Relaxed structures: amorphous C85B15 at 3.440 g/cm³

A learned potential made each cell by melting and quenching, and DFT then relaxed it at 0 K.

A cell of the glass, at a fixed density (B16C88), relaxed in r2SCAN+rVV10:
104
Lattice="8.4047 0 0 0 8.4047 0 0 0 8.4047" pbc="T T T"
C 5.662 1.503 0.126
C 7.417 8.186 0.162
C 2.789 0.847 0.305
C 6.846 3.9 0.326
C 1.523 7.02 0.318
C 7.656 6.733 0.381
B 3.61 7.978 0.398
C 2.734 4.204 0.517
C 5.97 0.115 0.587
C 0.131 0.672 0.63
C 5.458 3.744 0.652
B 1.239 4.289 0.818
C 0.515 2.956 1.074
C 5.421 2.398 1.28
C 5.566 6.016 1.437
C 2.816 1.469 1.604
C 7.612 3.562 1.557
C 4.991 4.694 1.707
C 7.119 6.178 1.737
C 1.372 6.659 1.746
C 3.486 4.42 1.765
C 3.622 7.439 1.82
C 4.161 2.158 2.036
C 0.41 0.787 2.08
C 1.41 1.99 2.058
C 0.837 5.236 2.074
C 2.721 6.485 2.133
C 5.653 8.373 2.055
C 7.79 4.927 2.289
C 4.964 7.093 2.251
B 6.691 2.547 2.427
C 3.215 0.355 2.515
C 1.023 7.867 2.656
C 3.823 3.313 2.808
C 6.842 8.386 2.76
B 4.671 0.921 2.866
C 7.538 1.238 2.946
C 2.977 5.33 2.853
C 4.976 4.2 3.131
C 7.285 7.089 3.101
C 1.598 4.921 3.355
C 2.189 8.371 3.431
C 1.517 2.255 3.5
C 6.194 3.585 3.668
C 7.158 4.747 3.688
C 4.947 6.693 3.687
C 4.201 5.393 3.756
B 0.215 7.287 3.885
B 6.389 6.148 4.036
B 3.018 2.998 4.096
B 1.313 3.571 4.111
C 1.598 0.974 4.311
C 4.956 0.781 4.419
B 2.962 7.529 4.366
C 7.706 1.17 4.49
C 1.316 5.892 4.451
C 4.414 7.788 4.608
C 0.316 0.171 4.805
C 3.967 1.771 4.951
C 7.837 4.669 5.026
C 3.642 5.348 5.123
C 2.493 6.352 5.093
C 6.322 0.902 5.157
C 5.892 3.358 5.192
C 0.201 5.893 5.205
C 2.596 1.432 5.28
C 0.385 3.572 5.33
C 4.413 3.045 5.358
C 3.287 3.968 5.458
C 8.069 2.277 5.555
C 6.003 5.826 5.675
C 6.568 2.222 5.897
C 6.635 4.521 5.922
C 4.602 5.954 6.116
C 4.186 7.426 6.097
C 6.809 6.843 6.273
C 8.311 6.758 6.327
C 0.264 8.231 6.286
C 6.358 8.255 6.296
B 2.588 7.284 6.438
C 2.134 1.523 6.586
C 1.118 3.905 6.68
C 1.603 0.089 6.808
B 0.714 2.202 6.84
C 2.577 4.038 6.778
C 5.007 8.309 6.913
C 7.436 0.328 7.149
B 5.515 2.487 7.107
C 4.612 1.321 7.312
C 7.258 4.521 7.483
C 4.455 5.29 7.502
C 3.195 1.749 7.625
C 0.356 4.624 7.587
B 7.082 1.806 7.666
C 2.326 6.433 7.731
C 4.732 3.757 7.75
C 2.981 5.186 7.772
B 6.707 6.022 7.801
B 0.444 6.199 7.789
C 3.29 3.228 7.881
C 4.982 7.655 8.222
C 0.083 2.061 8.35
C 5.304 6.212 8.347
B 1.441 0.111 8.386

A cell of the glass, at a fixed density (B14C83), relaxed in r2SCAN+rVV10:
97
Lattice="8.2144 0 0 0 8.2144 0 0 0 8.2144" pbc="T T T"
C 6.926 2.394 0.08
C 4.862 4.482 0.103
C 3.219 1.643 0.16
C 1.85 6.626 0.207
C 3.434 4.82 0.396
C 0.982 7.845 0.414
C 5.273 7.795 0.435
C 0.931 5.473 0.467
C 7.696 5.945 0.456
B 4.843 1.107 0.566
C 3.272 6.312 0.617
C 2.292 2.712 0.655
C 7.739 7.434 0.66
C 8.19 2.756 0.849
C 5.947 1.993 1.213
C 2.428 1.467 1.406
C 2.771 3.922 1.385
C 5.728 4.478 1.351
C 1.223 0.572 1.529
C 7.171 5.017 1.529
C 0.153 1.593 1.796
C 8.212 3.956 1.802
C 1.348 4.75 1.776
C 5.747 7.228 1.785
C 7.053 7.88 1.93
C 6.933 1.132 2.046
C 3.456 6.724 2.032
C 5.481 3.193 2.082
B 4.491 7.961 2.081
B 5.486 5.747 2.162
C 3.867 3.301 2.404
C 3.125 1.924 2.622
C 1.108 7.875 2.797
B 7.419 5.831 2.904
C 2.302 6.973 2.961
C 7.843 7.304 2.995
C 0.516 2.094 3.14
C 7.934 3.361 3.105
C 3.897 0.754 3.172
B 1.588 5.58 3.164
C 4.417 5.702 3.192
C 6.475 2.993 3.338
C 6.626 1.488 3.46
C 1.988 2.311 3.545
C 3.932 4.266 3.599
B 5.344 0.775 3.883
C 1.766 3.672 3.915
C 3.169 7.756 3.938
C 2.646 4.625 4.125
B 0.912 0.289 4.187
C 7.992 1.344 4.188
C 0.408 3.978 4.214
C 0.358 5.418 4.307
C 4.306 6.754 4.277
C 7.089 5.756 4.403
C 7.063 7.22 4.44
C 5.569 7.627 4.548
C 4.195 1.869 4.714
C 4.597 3.332 4.677
C 6.034 3.456 4.682
C 2.66 1.724 4.83
C 2.323 0.247 4.989
C 6.307 4.848 5.288
C 7.802 2.003 5.512
B 2.548 5.3 5.53
B 0.355 3.357 5.576
C 1.012 5.725 5.648
C 3.882 6.187 5.585
C 6.422 2.457 5.773
B 5.251 1.306 5.926
C 7.794 7.759 5.919
C 4.931 5.231 6.025
C 5.381 7.952 6.004
C 2.328 2.402 6.088
C 4.337 3.857 6.07
C 0.707 6.966 6.246
C 2.926 3.779 6.268
C 2.76 0 6.474
C 8.05 0.954 6.541
C 0.37 4.552 6.48
C 4.022 7.358 6.52
C 7.095 4.586 6.574
B 0.935 2.133 6.735
C 6.593 7.307 6.72
C 2.999 1.376 6.991
C 6.458 3.252 7.058
C 4.999 3.347 7.317
C 1.606 7.504 7.255
B 4.458 1.915 7.428
B 2.55 4.485 7.427
B 6.746 5.853 7.379
C 5.226 5.629 7.485
C 7.191 1.119 7.639
C 1.083 4.394 7.702
C 4.393 6.836 7.889
C 6.66 8.047 7.974
C 1.042 2.944 8.103

A cell of the glass, at a fixed density (B16C88), relaxed in r2SCAN+rVV10:
104
Lattice="8.4047 0 0 0 8.4047 0 0 0 8.4047" pbc="T T T"
C 6.835 2.016 0.118
C 2.488 6.257 0.097
C 6.932 5.045 0.153
C 3.658 7.362 0.331
C 6.262 0.739 0.619
C 4.561 4.936 0.717
C 5.728 5.915 0.705
C 0.817 2.724 0.776
C 0.951 0.379 0.873
C 3.563 2.78 0.872
C 1.432 4.129 0.943
C 4.924 3.493 0.954
C 1.544 6.702 0.997
C 0.208 6.277 1.121
C 7.71 2.68 1.215
B 7.664 0.2 1.322
C 3.294 8.202 1.435
C 3.187 1.427 1.483
C 1.543 1.58 1.478
C 7.438 4.218 1.518
C 1.836 7.839 1.656
C 2.587 3.72 1.759
C 0.374 4.929 1.758
C 7.71 7.178 1.924
B 3.601 5.024 2.037
B 6.264 6.62 2.022
B 6.057 0.672 2.092
C 7.376 1.641 2.314
C 5.306 3.568 2.49
C 6.422 4.465 2.65
C 3.951 7.687 2.664
C 3.845 1.572 2.807
C 5.488 7.78 2.773
C 1.348 1.619 2.913
B 5.4 2.06 2.971
C 3.421 6.257 3.049
C 2.015 3.003 3.073
C 0.692 5.196 3.22
B 1.408 7.632 3.175
C 4.068 3.912 3.331
C 8.291 7.427 3.328
C 8.239 1.54 3.429
C 3.551 0.369 3.591
C 1.909 6.202 3.555
C 3.313 2.695 3.655
C 2.057 0.541 3.758
B 6.574 5.578 3.77
B 1.004 3.839 3.926
C 8.034 6.065 3.914
C 7.97 0.159 4.235
C 5.635 7.808 4.316
C 5.377 1.646 4.442
C 8.386 2.673 4.366
C 6.425 4.159 4.418
C 4.078 6.036 4.38
C 5.464 6.388 4.612
C 4.579 0.398 4.684
C 4.019 4.597 4.679
C 7.191 3.149 4.995
C 1.753 1.003 5.117
C 1.941 5.981 5.129
C 3.369 2.566 5.195
C 1.633 4.473 5.235
C 6.815 8.171 5.189
C 6.299 2.014 5.347
C 5.238 4.11 5.275
C 0.41 0.413 5.397
C 8.101 6.034 5.405
C 3.169 6.556 5.359
C 0.569 1.876 5.452
C 2.918 3.931 5.638
B 4.858 2.71 5.719
C 2.844 1.379 5.959
B 0.233 4.708 6.038
C 4.004 0.37 6.055
C 5.775 6.214 6.081
C 0.969 6.48 6.095
C 7.081 6.926 6.085
B 6.557 0.892 6.315
C 3.533 7.404 6.431
C 7.675 3.609 6.473
B 0.771 7.939 6.523
C 5.61 4.788 6.557
C 0.062 2.437 6.72
C 4.646 6.551 6.956
C 4.995 0.843 7.065
C 3.089 4.12 7.188
C 2.385 1.729 7.332
C 4.781 2.326 7.252
C 0.822 5.43 7.271
C 7.611 1.412 7.389
C 6.573 4.085 7.413
C 7.716 7.213 7.419
B 4.316 5.025 7.467
C 2.707 7.534 7.64
B 1.122 2.429 7.724
B 1.726 0.321 7.795
C 3.406 2.715 7.804
B 8.384 0.166 7.889
C 1.987 4.889 8.008
C 5.477 0.054 8.117
C 5.798 2.974 8.147
C 8.075 5.985 8.158
C 5.046 7.07 8.28

A cell of the glass, at a fixed density (B14C83), relaxed in r2SCAN+rVV10:
97
Lattice="8.2144 0 0 0 8.2144 0 0 0 8.2144" pbc="T T T"
C 8.059 4.41 0.037
B 4.773 5.146 0.179
C 1.214 2.493 0.261
B 5.281 0.062 0.355
B 0.702 6.755 0.418
C 7.643 0.884 0.571
C 2.963 1.106 0.576
C 2.295 4.694 0.586
C 3.502 2.557 0.708
C 5.907 2.71 0.708
C 5.85 5.978 0.785
C 0.962 5.302 0.917
C 2.254 3.268 0.992
C 7.799 7.627 0.959
C 6.252 1.257 1.069
C 7.027 3.82 1.073
C 3.537 5.159 1.22
C 0.319 1.835 1.338
C 3.504 6.614 1.269
C 4.956 7.054 1.311
C 4.594 2.87 1.628
C 2.304 0.443 1.775
B 6.521 5.137 1.876
C 7.798 3.05 2.017
C 4.18 4.272 2.218
C 2.708 7.394 2.271
C 1.157 1.091 2.362
C 0.699 5.199 2.379
C 2.014 3.262 2.465
C 7.557 7.465 2.467
C 6.032 1.191 2.635
C 4.602 1.745 2.622
C 0.674 3.713 2.688
C 4.974 7.344 2.699
C 7.658 5.963 2.776
B 3.892 0.241 2.899
C 5.149 4.953 2.971
C 6.211 7.981 3.05
C 0.343 0.268 3.271
B 2.166 2.035 3.381
C 7.075 3.239 3.423
B 2.874 4.234 3.386
C 1.735 5.372 3.508
C 2.234 6.814 3.598
C 4.674 6.216 3.686
C 6.702 1.91 3.798
C 3.691 1.991 3.765
C 5.977 4.215 3.87
C 0.164 3.521 4.126
C 7.81 1.106 4.321
C 7.73 5.821 4.288
B 1.184 7.697 4.339
C 3.879 0.68 4.407
C 3.367 6.378 4.358
C 6.114 7.846 4.538
B 4.953 3.286 4.63
C 3.522 3.49 4.596
C 0.581 4.868 4.559
C 6.489 5.264 4.846
C 5.595 6.474 4.848
C 1.648 1.832 4.907
C 5.2 0.725 4.987
C 5.801 2.098 4.977
C 0.319 2.284 5.041
C 0.004 7.001 5.092
C 7.319 8.177 5.222
C 1.75 0.489 5.491
C 3.168 0.123 5.571
B 2.484 3.027 5.66
C 3.475 6.829 5.794
C 0.884 5.074 5.911
C 4.952 6.557 6.205
C 6.401 4.66 6.251
C 0.526 6.345 6.293
B 6.492 3.053 6.382
B 5.573 1.297 6.478
C 6.814 0.314 6.571
C 3.879 0.888 6.641
C 7.946 2.441 6.559
C 1.64 4.074 6.561
C 5.047 5.136 6.654
C 3.085 2.128 6.769
C 1.168 0.432 6.936
C 2.674 6.411 7.003
C 7.929 1.006 7.24
C 3.98 4.409 7.198
B 7.449 5.389 7.239
C 2.607 4.924 7.338
C 1.316 7.145 7.272
C 6.026 7.519 7.31
C 5.48 2.565 7.48
C 4.047 2.966 7.539
C 0.574 3.347 7.474
C 1.992 1.476 7.723
C 3.884 0.306 7.996
C 6.864 6.606 8.105
B 3.295 7.161 8.102

A cell of the glass, at a fixed density (B16C87), relaxed in r2SCAN+rVV10:
103
Lattice="8.3773 0 0 0 8.3773 0 0 0 8.3773" pbc="T T T"
B 0.293 0.317 0.042
C 1.464 2.515 0.038
C 4.062 0.646 0.066
C 1.675 1.049 0.063
C 4.737 2.023 0.143
C 2.619 3.353 0.332
C 7.234 4.975 0.554
C 7.36 6.464 0.624
C 7.448 2.408 0.742
C 6.235 0.072 0.822
B 1.413 5.349 0.771
C 3.416 6.925 0.942
C 7.491 0.907 0.985
C 0.373 3.023 1.018
C 4.87 4.893 1.149
C 0.162 4.594 1.216
C 3.465 0.003 1.325
C 2.079 0.518 1.38
C 5.211 2.07 1.494
C 6.217 4.444 1.512
C 2.038 6.505 1.516
B 6.113 7.072 1.519
C 1.157 7.748 1.476
C 6.419 2.932 1.643
C 4.717 6.361 1.574
C 2.896 3.424 1.769
C 4.066 4.168 2.112
C 7.579 6.636 2.083
B 5.447 0.501 2.259
C 0.786 2.639 2.339
C 4.204 2.705 2.283
C 7.724 0.779 2.517
C 0.075 7.776 2.525
B 1.806 1.374 2.556
C 8.131 5.279 2.588
C 1.896 3.263 2.748
C 4.121 8.321 2.691
C 6.886 2.977 3.042
C 2.028 6.128 2.977
C 4.374 6.876 3.018
B 6.831 4.573 3.06
C 8.131 2.097 3.171
C 6.409 0.79 3.371
C 4.05 4.676 3.451
C 0.865 5.525 3.524
C 3.321 5.966 3.594
C 4.338 2.38 3.677
B 0.888 7.128 3.725
B 3.727 0.947 3.875
C 2.133 1.009 3.926
C 5.9 2.275 3.887
B 5.464 5.102 4.049
C 2.053 3.426 4.157
C 3.574 3.554 4.29
C 5.093 6.583 4.336
C 6.814 0.051 4.508
C 0.078 1.867 4.608
C 1.917 8.066 4.552
C 1.563 2.119 4.725
C 1.102 4.608 4.669
B 6.854 5.086 4.887
C 3.705 6.326 5.019
C 6.163 7.354 4.99
C 8.059 0.462 5.179
C 0.699 7.776 5.173
C 6.177 2.732 5.283
C 8.088 4.249 5.322
C 3.853 0.4 5.388
C 3.057 7.57 5.44
C 7.692 2.796 5.476
C 4 3.901 5.602
C 5.536 4.115 5.593
B 5.298 0.375 5.712
C 1.809 5.186 5.865
C 6.827 6.428 5.904
C 3.309 5.177 5.98
C 1.988 2.089 6.064
C 5.394 1.943 6.226
C 3.051 1.277 6.34
B 1.24 6.764 6.333
B 3.895 2.674 6.53
C 8.109 6.285 6.665
B 7.821 0.691 6.757
C 8.101 2.286 6.816
C 8.2 4.802 6.768
C 5.749 6.12 6.876
C 1.124 2.798 7.017
C 1.236 4.341 6.977
C 5.696 4.68 7.048
C 2.59 7.486 6.963
B 6.22 0.722 7.052
C 3.411 5.275 7.5
C 4.956 6.977 7.529
C 2.816 0.536 7.561
C 5.876 2.091 7.572
C 7.056 4.329 7.624
C 7.114 2.828 7.775
C 3.549 6.664 7.84
B 8.175 7.246 7.884
C 3.905 3.108 8.026
C 4.553 4.468 8.05
C 5.302 8.294 7.988
C 2.177 4.68 8.077

A cell of the glass, at a fixed density (B14C83), relaxed in r2SCAN+rVV10:
97
Lattice="8.2144 0 0 0 8.2144 0 0 0 8.2144" pbc="T T T"
C 0.257 0.359 0.071
C 5.936 6.341 0.051
B 1.781 0.456 0.17
B 2.603 4.405 0.188
C 0.657 5.63 0.221
C 7.842 1.779 0.298
C 7.887 4.675 0.398
C 4.988 5.25 0.427
C 5.24 7.625 0.447
C 2.403 1.756 0.588
C 6.459 1.676 0.861
B 7.212 6.312 0.916
B 2.927 6.519 0.903
C 3.797 1.598 1.021
C 5.761 2.982 0.988
C 8.002 7.716 1.227
C 0.352 2.617 1.29
C 1.708 2.698 1.384
C 1.51 6.019 1.391
C 4.466 2.778 1.48
C 2.424 3.903 1.68
C 7.903 3.889 1.65
C 4.7 5.166 1.863
C 0.968 7.181 1.879
C 4.935 7.639 1.906
C 6.483 3.667 2.103
C 4.015 6.501 2.16
C 4.076 0.689 2.253
C 6.626 1.401 2.302
B 3.867 3.871 2.289
C 7.355 0.184 2.445
C 6.856 6.075 2.41
C 1.751 4.966 2.451
C 5.909 4.939 2.67
C 0.425 4.451 2.83
C 6.274 7.379 2.753
B 0.916 2.036 2.903
C 6.633 2.569 3.06
C 1.428 7.771 3.054
C 2.836 0.31 3.154
B 5.108 1.51 3.324
C 0.348 0.552 3.369
B 7.892 5.629 3.4
C 3.597 6.402 3.534
C 2.147 1.48 3.646
C 2.46 5.524 3.741
C 0.565 3.312 3.752
C 4.134 3.837 3.887
C 5.382 4.776 4.084
C 6.014 7.409 4.186
C 5.267 0.388 4.34
C 7.356 2.974 4.285
B 1.428 6.623 4.286
C 4.605 2.544 4.435
B 3.278 7.739 4.487
C 2.921 4.341 4.639
B 4.98 6.272 4.599
C 8.156 6.202 4.72
C 8.15 0.516 4.805
C 1.712 3.461 4.77
C 2.267 2.029 4.981
C 7.298 7.455 4.994
C 6.373 4.117 5.101
C 7.594 1.867 5.239
C 4.272 0.439 5.287
C 3.71 1.78 5.378
C 2.071 7.457 5.466
B 5.513 2.889 5.687
C 1.006 0.219 5.895
C 1.025 3.863 6.027
B 0.306 5.307 5.973
C 4.812 6.449 6.12
C 0.329 2.531 6.226
C 3.349 4.379 6.186
C 1.49 1.604 6.258
C 6.502 1.8 6.268
C 6.811 4.853 6.336
C 7.016 7.482 6.448
C 4.731 7.916 6.439
C 3.545 5.758 6.714
C 2.321 6.691 6.734
C 6.123 0.421 6.788
C 4.512 3.48 6.761
C 6.181 6.205 6.782
C 3.856 2.154 6.902
C 2.165 3.789 7.03
C 0.174 7.697 7.007
C 0.86 6.273 7.122
C 2.424 2.277 7.301
C 7.512 2.568 7.276
C 7.115 4.021 7.515
C 4.068 8.033 7.732
B 5.423 3.932 7.946
C 2.704 7.594 7.917
C 4.394 1.21 7.961
C 5.781 0.723 8.204
C 3.632 5.454 8.152
